Relaxed surfaces of SmMoO4Cl (C2/m)

Miller indices refer to the conventional cell with roughly a = 10.5 Å, b = 7.5 Å, c = 7.0 Å, beta = 106.8°. A slab's termination, or an adsorbate's site, needn't be the most stable one. Unless it was free, the lattice is the bulk crystal's, which may come from another functional.

A (001) slab with CO added as an adsorbate (1 C, 4 Cl, 4 Mo, 17 O and 4 Sm atoms), relaxed in r2SCAN with the first 14 atoms held:
30
Lattice="6.3686 0 0 -2.093 6.0148 0 0 0 29.0908" pbc="T T F"
O 4.599 1.258 6.585
Mo 4.431 1.377 8.253
Cl -0.861 5.139 8.341
O 3.007 2.39 8.606
O -0.384 1.971 9.006
O 2.288 5.73 9.006
Sm 1.221 3.659 9.386
Sm 6.274 0.067 10.66
O 1.529 1.759 11.053
O 3.116 3.992 11.053
O 4.409 1.393 11.318
Cl -0.029 4.548 11.613
Mo 3.041 2.365 11.801
O 6.226 0.101 13.056
O 2.942 2.436 13.534
Mo 6.129 0.172 14.792
Cl 0.737 4.006 14.997
O 4.76 1.147 15.274
O 1.269 0.78 15.54
O 3.957 4.562 15.542
Sm 2.894 2.472 15.914
Sm -0.523 4.899 17.242
O 3.173 0.573 17.596
O 4.775 2.832 17.602
O 6.129 0.172 17.954
Cl 1.603 3.386 18.248
Mo 4.717 1.174 18.344
O 4.573 1.27 20.024
C -0.582 4.976 20.03
O -0.625 5.027 21.149

A (001) slab with CO added as an adsorbate (1 C, 4 Cl, 4 Mo, 17 O and 4 Sm atoms), relaxed in r2SCAN with the first 14 atoms held:
30
Lattice="6.3686 0 0 -2.093 6.0148 0 0 0 29.0908" pbc="T T F"
O 4.599 1.258 6.585
Mo 4.431 1.377 8.253
Cl -0.861 5.139 8.341
O 3.007 2.39 8.606
O -0.384 1.971 9.006
O 2.288 5.73 9.006
Sm 1.221 3.659 9.386
Sm 6.274 0.067 10.66
O 1.529 1.759 11.053
O 3.116 3.992 11.053
O 4.409 1.393 11.318
Cl -0.029 4.548 11.613
Mo 3.041 2.365 11.801
O 6.226 0.101 13.056
O 2.941 2.436 13.534
Mo 6.128 0.166 14.791
Cl 0.731 4.005 14.996
O 4.753 1.133 15.271
O 1.27 0.775 15.54
O 3.961 4.553 15.534
Sm 2.892 2.467 15.914
Sm -0.518 4.895 17.237
O 3.17 0.572 17.608
O 4.785 2.823 17.577
O 6.134 0.164 17.936
Cl 1.605 3.402 18.241
Mo 4.728 1.171 18.333
O 4.612 1.293 20.014
O -0.807 4.747 19.964
C -1.073 4.63 21.057

A (001) slab (4 Cl, 4 Mo, 16 O and 4 Sm atoms), relaxed in HSE06+D4 with the first 14 atoms held:
28
Lattice="6.3686 0 0 -2.093 6.0148 0 0 0 29.0908" pbc="T T F"
O 4.599 1.258 6.585
Mo 4.431 1.377 8.253
Cl -0.861 5.139 8.341
O 3.007 2.39 8.606
O -0.384 1.971 9.006
O 2.288 5.73 9.006
Sm 1.221 3.659 9.386
Sm 6.274 0.067 10.66
O 1.529 1.759 11.053
O 3.116 3.992 11.053
O 4.409 1.393 11.318
Cl -0.029 4.548 11.613
Mo 3.041 2.365 11.801
O 6.226 0.101 13.056
O 2.943 2.435 13.516
Mo 6.125 0.173 14.772
Cl 0.736 4.004 14.947
O 4.765 1.14 15.237
O 1.26 0.778 15.507
O 3.955 4.569 15.507
Sm 2.895 2.469 15.894
Sm -0.517 4.894 17.163
O 3.193 0.567 17.536
O 4.789 2.813 17.536
O 6.152 0.154 17.928
Cl 1.563 3.416 18.195
Mo 4.737 1.16 18.277
O 4.572 1.277 19.931

A (001) slab with CO added as an adsorbate (1 C, 4 Cl, 4 Mo, 17 O and 4 Sm atoms), relaxed in HSE06+D4 with the first 14 atoms held:
30
Lattice="6.3686 0 0 -2.093 6.0148 0 0 0 29.0908" pbc="T T F"
O 4.599 1.258 6.585
Mo 4.431 1.377 8.253
Cl -0.861 5.139 8.341
O 3.007 2.39 8.606
O -0.384 1.971 9.006
O 2.288 5.73 9.006
Sm 1.221 3.659 9.386
Sm 6.274 0.067 10.66
O 1.529 1.759 11.053
O 3.116 3.992 11.053
O 4.409 1.393 11.318
Cl -0.029 4.548 11.613
Mo 3.041 2.365 11.801
O 6.226 0.101 13.056
O 2.942 2.436 13.515
Mo 6.125 0.174 14.773
Cl 0.739 4.002 14.965
O 4.764 1.142 15.237
O 1.26 0.78 15.507
O 3.953 4.57 15.507
Sm 2.892 2.472 15.879
Sm -0.522 4.899 17.193
O 3.183 0.573 17.545
O 4.781 2.821 17.547
O 6.123 0.176 17.896
Cl 1.597 3.392 18.195
Mo 4.722 1.171 18.278
O 4.581 1.269 19.943
C -0.61 4.981 19.995
O -0.67 5.035 21.108
